Relaxed surfaces of In3Te4 (R-3m)

Miller indices refer to the conventional cell with roughly a = 4.3 Å, c = 41.5 Å. A slab's termination, or an adsorbate's site, needn't be the most stable one. Unless it was free, the lattice is the bulk crystal's, which may come from another functional.

A (0001) slab (3 In and 4 Te atoms), relaxed in RPBE:
7
Lattice="4.2791 0 0 -2.1395 3.7058 0 0 0 25.0085" pbc="T T F"
Te 0 0 7.008
In 0 2.471 8.523
Te 2.14 1.235 10.682
In 0 0 12.504
Te 0 2.471 14.326
In 2.14 1.235 16.486
Te 0 0 18

A (0001) slab with H added as an adsorbate (1 H, 9 In and 12 Te atoms), relaxed in RPBE with the first 15 atoms held:
22
Lattice="0 7.4116 0 -6.4186 3.7058 0 0 0 25.0085" pbc="T T F"
Te 0 0 5.758
Te -2.14 3.706 5.758
Te -4.279 7.412 5.758
In -4.279 2.471 7.273
In 0 2.471 7.273
In -2.14 6.176 7.273
Te -2.14 1.235 9.432
Te -4.279 4.941 9.432
Te 0 4.941 9.432
In 0 0 11.254
In -2.14 3.706 11.254
In -4.279 7.412 11.254
Te -4.279 2.471 13.076
Te 0 2.471 13.076
Te -2.14 6.176 13.076
In -2.369 1.368 15.153
In 0 4.676 15.153
In -4.049 5.074 15.153
Te 0 0 16.428
Te -2.14 3.706 16.861
Te -4.279 7.412 16.861
H 0 0 18.115

A (0001) slab with H added as an adsorbate (1 H, 9 In and 12 Te atoms), relaxed in RPBE with the first 15 atoms held:
22
Lattice="0 7.4116 0 -6.4186 3.7058 0 0 0 25.0085" pbc="T T F"
Te 0 0 5.758
Te -2.14 3.706 5.758
Te -4.279 7.412 5.758
In -4.279 2.471 7.273
In 0 2.471 7.273
In -2.14 6.176 7.273
Te -2.14 1.235 9.432
Te -4.279 4.941 9.432
Te 0 4.941 9.432
In 0 0 11.254
In -2.14 3.706 11.254
In -4.279 7.412 11.254
Te -4.279 2.471 13.076
Te 0 2.471 13.076
Te -2.14 6.176 13.076
H 0 4.273 14.157
In -4.233 4.925 15.209
In -2.186 8.631 15.209
In 0 4.916 15.897
Te 0 0.14 16.842
Te -2.29 3.589 16.932
Te -4.129 7.294 16.932

A (0001) slab with OH added as an adsorbate (1 H, 9 In, 1 O and 12 Te atoms), relaxed in RPBE with the first 15 atoms held:
23
Lattice="0 7.4116 0 -6.4186 3.7058 0 0 0 25.0085" pbc="T T F"
Te 0 0 5.758
Te -2.14 3.706 5.758
Te -4.279 7.412 5.758
In -4.279 2.471 7.273
In 0 2.471 7.273
In -2.14 6.176 7.273
Te -2.14 1.235 9.432
Te -4.279 4.941 9.432
Te 0 4.941 9.432
In 0 0 11.254
In -2.14 3.706 11.254
In -4.279 7.412 11.254
Te -4.279 2.471 13.076
Te 0 2.471 13.076
Te -2.14 6.176 13.076
In -2.14 1.235 15.095
In 0 4.941 15.095
Te -1.856 3.542 16.864
Te -0.284 7.248 16.864
Te -4.279 7.739 16.864
In -4.279 4.941 17.365
O -4.279 4.941 19.359
H -4.279 4.941 20.318

A (0001) slab with OH added as an adsorbate (1 H, 9 In, 1 O and 12 Te atoms), relaxed in RPBE with the first 15 atoms held:
23
Lattice="0 7.4116 0 -6.4186 3.7058 0 0 0 25.0085" pbc="T T F"
Te 0 0 5.758
Te -2.14 3.706 5.758
Te -4.279 7.412 5.758
In -4.279 2.471 7.273
In 0 2.471 7.273
In -2.14 6.176 7.273
Te -2.14 1.235 9.432
Te -4.279 4.941 9.432
Te 0 4.941 9.432
In 0 0 11.254
In -2.14 3.706 11.254
In -4.279 7.412 11.254
Te -4.279 2.471 13.076
Te 0 2.471 13.076
Te -2.14 6.176 13.076
H -2.414 1.462 14.142
O -1.619 1.08 14.572
In -4.162 4.931 15.27
In -6.295 8.693 15.275
In -1.923 1.217 16.666
Te -4.371 7.287 17.046
Te -1.998 4.001 17.078
Te -5.962 3.538 17.183

A (0001) slab with OH added as an adsorbate (1 H, 9 In, 1 O and 12 Te atoms), relaxed in RPBE with the first 15 atoms held:
23
Lattice="0 7.4116 0 -6.4186 3.7058 0 0 0 25.0085" pbc="T T F"
Te 0 0 5.758
Te -2.14 3.706 5.758
Te -4.279 7.412 5.758
In -4.279 2.471 7.273
In 0 2.471 7.273
In -2.14 6.176 7.273
Te -2.14 1.235 9.432
Te -4.279 4.941 9.432
Te 0 4.941 9.432
In 0 0 11.254
In -2.14 3.706 11.254
In -4.279 7.412 11.254
Te -4.279 2.471 13.076
Te 0 2.471 13.076
Te -2.14 6.176 13.076
In -4.022 5.041 15.151
In -6.408 8.324 15.196
In -2.386 8.753 15.159
Te -6.401 11.073 16.356
Te -2.145 3.659 16.89
Te -4.261 7.362 16.888
O -0.061 7.411 18.389
H -5.572 3.536 18.708

A (0001) slab with OH added as an adsorbate (1 H, 9 In, 1 O and 12 Te atoms), relaxed in RPBE with the first 15 atoms held:
23
Lattice="0 7.4116 0 -6.4186 3.7058 0 0 0 25.0085" pbc="T T F"
Te 0 0 5.758
Te -2.14 3.706 5.758
Te -4.279 7.412 5.758
In -4.279 2.471 7.273
In 0 2.471 7.273
In -2.14 6.176 7.273
Te -2.14 1.235 9.432
Te -4.279 4.941 9.432
Te 0 4.941 9.432
In 0 0 11.254
In -2.14 3.706 11.254
In -4.279 7.412 11.254
Te -4.279 2.471 13.076
Te 0 2.471 13.076
Te -2.14 6.176 13.076
In -2.132 1.24 15.094
In -4.275 4.939 15.095
Te -2.423 3.541 16.868
Te -6.412 4.015 16.851
Te -3.999 7.258 16.852
In -0.013 4.924 17.457
O -0.188 4.842 19.496
H -5.824 8.905 19.949

A (0001) slab with OH added as an adsorbate (1 H, 9 In, 1 O and 12 Te atoms), relaxed in RPBE with the first 15 atoms held:
23
Lattice="0 7.4116 0 -6.4186 3.7058 0 0 0 25.0085" pbc="T T F"
Te 0 0 5.758
Te -2.14 3.706 5.758
Te -4.279 7.412 5.758
In -4.279 2.471 7.273
In 0 2.471 7.273
In -2.14 6.176 7.273
Te -2.14 1.235 9.432
Te -4.279 4.941 9.432
Te 0 4.941 9.432
In 0 0 11.254
In -2.14 3.706 11.254
In -4.279 7.412 11.254
Te -4.279 2.471 13.076
Te 0 2.471 13.076
Te -2.14 6.176 13.076
H -2.147 3.701 14.322
O -2.146 3.701 15.299
In -4.085 2.582 16.021
In -0.213 2.582 16.021
In -2.149 5.935 16.02
Te -4.436 5.019 17.455
Te -2.15 8.471 17.455
Te -6.282 8.725 17.458

A (0001) slab (9 In and 12 Te atoms), relaxed in RPBE with the first 15 atoms held:
21
Lattice="0 7.4116 0 -6.4186 3.7058 0 0 0 25.0085" pbc="T T F"
Te 0 0 5.758
Te -2.14 3.706 5.758
Te -4.279 7.412 5.758
In -4.279 2.471 7.273
In 0 2.471 7.273
In -2.14 6.176 7.273
Te -2.14 1.235 9.432
Te -4.279 4.941 9.432
Te 0 4.941 9.432
In 0 0 11.254
In -2.14 3.706 11.254
In -4.279 7.412 11.254
Te -4.279 2.471 13.076
Te 0 2.471 13.076
Te -2.14 6.176 13.076
In -4.291 4.943 15.227
In -0.009 4.945 15.227
In -2.148 8.648 15.221
Te -2.149 3.706 16.739
Te -4.288 7.415 16.74
Te -0.011 7.415 16.741

A (0001) slab with N added as an adsorbate (9 In, 1 N and 12 Te atoms), relaxed in RPBE with the first 15 atoms held:
22
Lattice="0 7.4116 0 -6.4186 3.7058 0 0 0 25.0085" pbc="T T F"
Te 0 0 5.758
Te -2.14 3.706 5.758
Te -4.279 7.412 5.758
In -4.279 2.471 7.273
In 0 2.471 7.273
In -2.14 6.176 7.273
Te -2.14 1.235 9.432
Te -4.279 4.941 9.432
Te 0 4.941 9.432
In 0 0 11.254
In -2.14 3.706 11.254
In -4.279 7.412 11.254
Te -4.279 2.471 13.076
Te 0 2.471 13.076
Te -2.14 6.176 13.076
In -4.279 4.941 14.557
In -2.14 1.235 15.445
In 0 4.941 15.445
N -4.279 4.941 16.707
Te -6.301 3.774 17.08
Te -2.257 3.774 17.08
Te -4.279 7.276 17.08

A (0001) slab with N added as an adsorbate (9 In, 1 N and 12 Te atoms), relaxed in RPBE with the first 15 atoms held:
22
Lattice="0 7.4116 0 -6.4186 3.7058 0 0 0 25.0085" pbc="T T F"
Te 0 0 5.758
Te -2.14 3.706 5.758
Te -4.279 7.412 5.758
In -4.279 2.471 7.273
In 0 2.471 7.273
In -2.14 6.176 7.273
Te -2.14 1.235 9.432
Te -4.279 4.941 9.432
Te 0 4.941 9.432
In 0 0 11.254
In -2.14 3.706 11.254
In -4.279 7.412 11.254
Te -4.279 2.471 13.076
Te 0 2.471 13.076
Te -2.14 6.176 13.076
In -2.442 1.41 15.25
In 0 4.595 15.249
In -3.979 5.114 15.249
Te -0.001 0.001 16.389
Te -2.139 3.707 16.991
Te -4.279 7.41 16.991
N -0.004 0.002 18.28

A (0001) slab with N added as an adsorbate (9 In, 1 N and 12 Te atoms), relaxed in RPBE with the first 15 atoms held:
22
Lattice="0 7.4116 0 -6.4186 3.7058 0 0 0 25.0085" pbc="T T F"
Te 0 0 5.758
Te -2.14 3.706 5.758
Te -4.279 7.412 5.758
In -4.279 2.471 7.273
In 0 2.471 7.273
In -2.14 6.176 7.273
Te -2.14 1.235 9.432
Te -4.279 4.941 9.432
Te 0 4.941 9.432
In 0 0 11.254
In -2.14 3.706 11.254
In -4.279 7.412 11.254
Te -4.279 2.471 13.076
Te 0 2.471 13.076
Te -2.14 6.176 13.076
N -3.527 2.905 15.026
In -1.497 4.077 15.282
In -4.892 4.122 16.458
In -3.155 8.526 16.458
Te -1.038 6.631 16.975
Te -5.475 6.903 16.975
Te -2.938 3.245 18.316

A (0001) slab with CO added as an adsorbate (1 C, 9 In, 1 O and 12 Te atoms), relaxed in RPBE with the first 15 atoms held:
23
Lattice="0 7.4116 0 -6.4186 3.7058 0 0 0 25.0085" pbc="T T F"
Te 0 0 5.758
Te -2.14 3.706 5.758
Te -4.279 7.412 5.758
In -4.279 2.471 7.273
In 0 2.471 7.273
In -2.14 6.176 7.273
Te -2.14 1.235 9.432
Te -4.279 4.941 9.432
Te 0 4.941 9.432
In 0 0 11.254
In -2.14 3.706 11.254
In -4.279 7.412 11.254
Te -4.279 2.471 13.076
Te 0 2.471 13.076
Te -2.14 6.176 13.076
In -2.141 1.257 15.22
In -4.278 4.963 15.22
In 0 4.961 15.22
Te 0 0.02 16.732
Te -2.14 3.726 16.735
Te -4.279 7.432 16.735
C 0 0.049 21.338
O 0 1.172 21.534

A (0001) slab with CO2H added as an adsorbate (1 C, 1 H, 9 In, 2 O and 12 Te atoms), relaxed in RPBE with the first 15 atoms held:
25
Lattice="0 7.4116 0 -6.4186 3.7058 0 0 0 25.0085" pbc="T T F"
Te 0 0 5.758
Te -2.14 3.706 5.758
Te -4.279 7.412 5.758
In -4.279 2.471 7.273
In 0 2.471 7.273
In -2.14 6.176 7.273
Te -2.14 1.235 9.432
Te -4.279 4.941 9.432
Te 0 4.941 9.432
In 0 0 11.254
In -2.14 3.706 11.254
In -4.279 7.412 11.254
Te -4.279 2.471 13.076
Te 0 2.471 13.076
Te -2.14 6.176 13.076
In -2.316 1.356 15.121
In -4.084 5.044 15.125
In -0.001 4.702 15.16
Te -6.398 3.707 16.503
Te -2.149 3.696 16.83
Te -4.269 7.396 16.831
H -5.498 5.436 18.643
C -6.322 3.703 18.801
O -5.785 4.807 19.341
O -0.325 6.476 19.418
